Relaxed structures from a DFT study of the coincidence interface of NiAl(110) with bcc Ta(110)

They can include metastable forms and reference structures, such as a clean host or a free molecule. Learned potentials proposed many of the starting structures, and made any amorphous part.

A slab (Al48Ni48Ta36), relaxed in r2SCAN with the first 21 atoms held:
132
Lattice="8.5906 0 0 2.8635 8.0993 0 0 0 36.8198" pbc="T T F"
Ta 1.501 1.773 15.805
Ta 4.364 1.773 15.805
Ta 7.228 1.773 15.805
Ta 4.667 7.039 15.807
Ta 7.531 7.039 15.807
Ta 10.395 7.039 15.807
Ta 3.089 4.404 15.874
Ta 5.953 4.404 15.874
Ta 8.816 4.404 15.874
Ni 1.659 0.363 18.102
Ni 4.522 0.363 18.102
Ni 7.386 0.363 18.102
Ni 1.657 4.415 18.13
Ni 4.52 4.415 18.13
Ni 7.384 4.415 18.13
Al 3.049 2.422 18.159
Al 5.913 2.422 18.159
Al 8.776 2.422 18.159
Al 3.127 6.406 18.159
Al 5.99 6.406 18.159
Al 8.854 6.406 18.159
Al 3.979 3.781 6.43
Al 6.843 3.781 6.43
Al 9.706 3.781 6.43
Al 4.106 7.737 6.427
Al 6.969 7.737 6.427
Al 9.833 7.737 6.427
Ni 2.604 1.71 6.736
Ni 5.468 1.71 6.736
Ni 8.331 1.71 6.736
Ni 2.614 5.76 6.672
Ni 5.477 5.76 6.672
Ni 8.341 5.76 6.672
Ta 4.045 5.764 8.812
Ta 6.909 5.764 8.812
Ta 9.772 5.764 8.812
Ta 2.823 0.279 8.861
Ta 5.686 0.279 8.861
Ta 8.55 0.279 8.861
Ta 2.41 3.144 8.859
Ta 5.274 3.144 8.859
Ta 8.137 3.144 8.859
Ta 1.197 1.705 11.14
Ta 4.06 1.705 11.14
Ta 6.924 1.705 11.14
Ta 3.116 4.426 11.19
Ta 5.979 4.426 11.19
Ta 8.843 4.426 11.19
Ta 4.961 7.098 11.202
Ta 7.824 7.098 11.202
Ta 10.688 7.098 11.202
Ta 0.214 0.366 13.513
Ta 3.078 0.366 13.513
Ta 5.941 0.366 13.513
Ta 2.179 3.068 13.464
Ta 5.043 3.068 13.464
Ta 7.906 3.068 13.464
Ta 4.011 5.739 13.472
Ta 6.875 5.739 13.472
Ta 9.738 5.739 13.472
Al 0.226 0.364 20.153
Al 3.089 0.364 20.153
Al 5.953 0.364 20.153
Ni 1.647 2.366 20.176
Ni 4.51 2.366 20.176
Ni 7.374 2.366 20.176
Al 3.089 4.413 20.174
Al 5.952 4.413 20.174
Al 8.816 4.413 20.174
Ni 4.531 6.461 20.176
Ni 7.394 6.461 20.176
Ni 10.258 6.461 20.176
Ni 1.657 0.36 22.188
Ni 4.521 0.36 22.188
Ni 7.384 0.36 22.188
Al 3.086 2.385 22.202
Al 5.95 2.385 22.202
Al 8.813 2.385 22.202
Ni 1.657 4.41 22.198
Ni 4.521 4.41 22.198
Ni 7.384 4.41 22.198
Al 3.092 6.435 22.202
Al 5.955 6.435 22.202
Al 8.819 6.435 22.202
Al 0.225 0.359 24.221
Al 3.089 0.359 24.221
Al 5.953 0.359 24.221
Ni 1.657 2.381 24.227
Ni 4.52 2.381 24.227
Ni 7.384 2.381 24.227
Al 3.089 4.409 24.229
Al 5.952 4.409 24.229
Al 8.816 4.409 24.229
Ni 4.521 6.438 24.228
Ni 7.385 6.438 24.228
Ni 10.248 6.438 24.228
Al 3.089 2.384 26.247
Al 5.952 2.384 26.247
Al 8.816 2.384 26.247
Al 3.089 6.433 26.247
Al 5.953 6.433 26.247
Al 8.816 6.433 26.247
Ni 1.657 0.359 26.256
Ni 4.521 0.359 26.256
Ni 7.384 0.359 26.256
Ni 1.657 4.408 26.267
Ni 4.521 4.408 26.267
Ni 7.384 4.408 26.267
Al 0.225 0.357 28.278
Al 3.089 0.357 28.278
Al 5.953 0.357 28.278
Ni 1.657 2.382 28.257
Ni 4.521 2.382 28.257
Ni 7.384 2.382 28.257
Al 3.089 4.407 28.285
Al 5.953 4.407 28.285
Al 8.816 4.407 28.285
Ni 4.521 6.432 28.257
Ni 7.384 6.432 28.257
Ni 10.248 6.432 28.257
Ni 1.657 0.357 30.19
Ni 4.521 0.357 30.19
Ni 7.384 0.357 30.19
Ni 1.657 4.407 30.197
Ni 4.521 4.407 30.197
Ni 7.384 4.407 30.197
Al 3.089 2.381 30.379
Al 5.953 2.381 30.379
Al 8.816 2.381 30.379
Al 3.089 6.432 30.379
Al 5.953 6.432 30.379
Al 8.816 6.432 30.379

A slab (Al42Ni42Ta36), relaxed in r2SCAN with the first 21 atoms held:
120
Lattice="8.5906 0 0 2.8635 8.0993 0 0 0 34.5071" pbc="T T F"
Ta 1.504 1.779 13.52
Ta 4.367 1.779 13.52
Ta 7.231 1.779 13.52
Ta 4.671 7.045 13.52
Ta 7.534 7.045 13.52
Ta 10.398 7.045 13.52
Ta 3.087 4.412 13.588
Ta 5.951 4.412 13.588
Ta 8.814 4.412 13.588
Ni 1.656 0.362 15.816
Ni 4.519 0.362 15.816
Ni 7.383 0.362 15.816
Ni 1.656 4.412 15.844
Ni 4.519 4.412 15.844
Ni 7.383 4.412 15.844
Al 3.048 2.42 15.874
Al 5.912 2.42 15.874
Al 8.776 2.42 15.874
Al 3.126 6.404 15.874
Al 5.99 6.404 15.874
Al 8.853 6.404 15.874
Ta 0.224 0.362 6.641
Ta 3.087 0.362 6.641
Ta 5.951 0.362 6.641
Ta 2.128 3.051 6.64
Ta 4.991 3.051 6.64
Ta 7.855 3.051 6.64
Ta 4.047 5.773 6.64
Ta 6.91 5.773 6.64
Ta 9.774 5.773 6.64
Ta 1.191 1.709 8.887
Ta 4.054 1.709 8.887
Ta 6.918 1.709 8.887
Ta 3.087 4.412 8.867
Ta 5.951 4.412 8.867
Ta 8.814 4.412 8.867
Ta 4.984 7.115 8.887
Ta 7.847 7.115 8.887
Ta 10.711 7.115 8.887
Ta 0.224 0.362 11.24
Ta 3.087 0.362 11.24
Ta 5.951 0.362 11.24
Ta 2.168 3.082 11.186
Ta 5.032 3.082 11.186
Ta 7.895 3.082 11.186
Ta 4.006 5.742 11.186
Ta 6.87 5.742 11.186
Ta 9.734 5.742 11.186
Al 0.224 0.362 17.867
Al 3.087 0.362 17.867
Al 5.951 0.362 17.867
Ni 1.646 2.364 17.89
Ni 4.509 2.364 17.89
Ni 7.373 2.364 17.89
Al 3.087 4.412 17.888
Al 5.951 4.412 17.888
Al 8.814 4.412 17.888
Ni 4.529 6.46 17.89
Ni 7.392 6.46 17.89
Ni 10.256 6.46 17.89
Ni 1.656 0.362 19.902
Ni 4.519 0.362 19.902
Ni 7.383 0.362 19.902
Al 3.085 2.387 19.916
Al 5.948 2.387 19.916
Al 8.812 2.387 19.916
Ni 1.656 4.412 19.912
Ni 4.519 4.412 19.912
Ni 7.383 4.412 19.912
Al 3.09 6.437 19.916
Al 5.954 6.437 19.916
Al 8.817 6.437 19.916
Al 0.224 0.362 21.936
Al 3.087 0.362 21.936
Al 5.951 0.362 21.936
Ni 1.655 2.383 21.942
Ni 4.519 2.383 21.942
Ni 7.382 2.383 21.942
Al 3.087 4.412 21.943
Al 5.951 4.412 21.943
Al 8.814 4.412 21.943
Ni 4.519 6.44 21.942
Ni 7.383 6.44 21.942
Ni 10.247 6.44 21.942
Ni 1.656 0.362 23.97
Ni 4.519 0.362 23.97
Ni 7.383 0.362 23.97
Al 3.087 2.388 23.962
Al 5.951 2.388 23.962
Al 8.814 2.388 23.962
Ni 1.656 4.412 23.982
Ni 4.519 4.412 23.982
Ni 7.383 4.412 23.982
Al 3.087 6.436 23.962
Al 5.951 6.436 23.962
Al 8.814 6.436 23.962
Al 0.224 0.362 25.993
Al 3.087 0.362 25.993
Al 5.951 0.362 25.993
Ni 1.655 2.387 25.972
Ni 4.519 2.387 25.972
Ni 7.382 2.387 25.972
Al 3.087 4.412 26
Al 5.951 4.412 26
Al 8.814 4.412 26
Ni 4.519 6.437 25.972
Ni 7.383 6.437 25.972
Ni 10.246 6.437 25.972
Ni 1.656 0.362 27.904
Ni 4.519 0.362 27.904
Ni 7.383 0.362 27.904
Ni 1.656 4.412 27.912
Ni 4.519 4.412 27.912
Ni 7.383 4.412 27.912
Al 3.087 2.386 28.094
Al 5.951 2.386 28.094
Al 8.814 2.386 28.094
Al 3.087 6.438 28.094
Al 5.951 6.438 28.094
Al 8.814 6.438 28.094
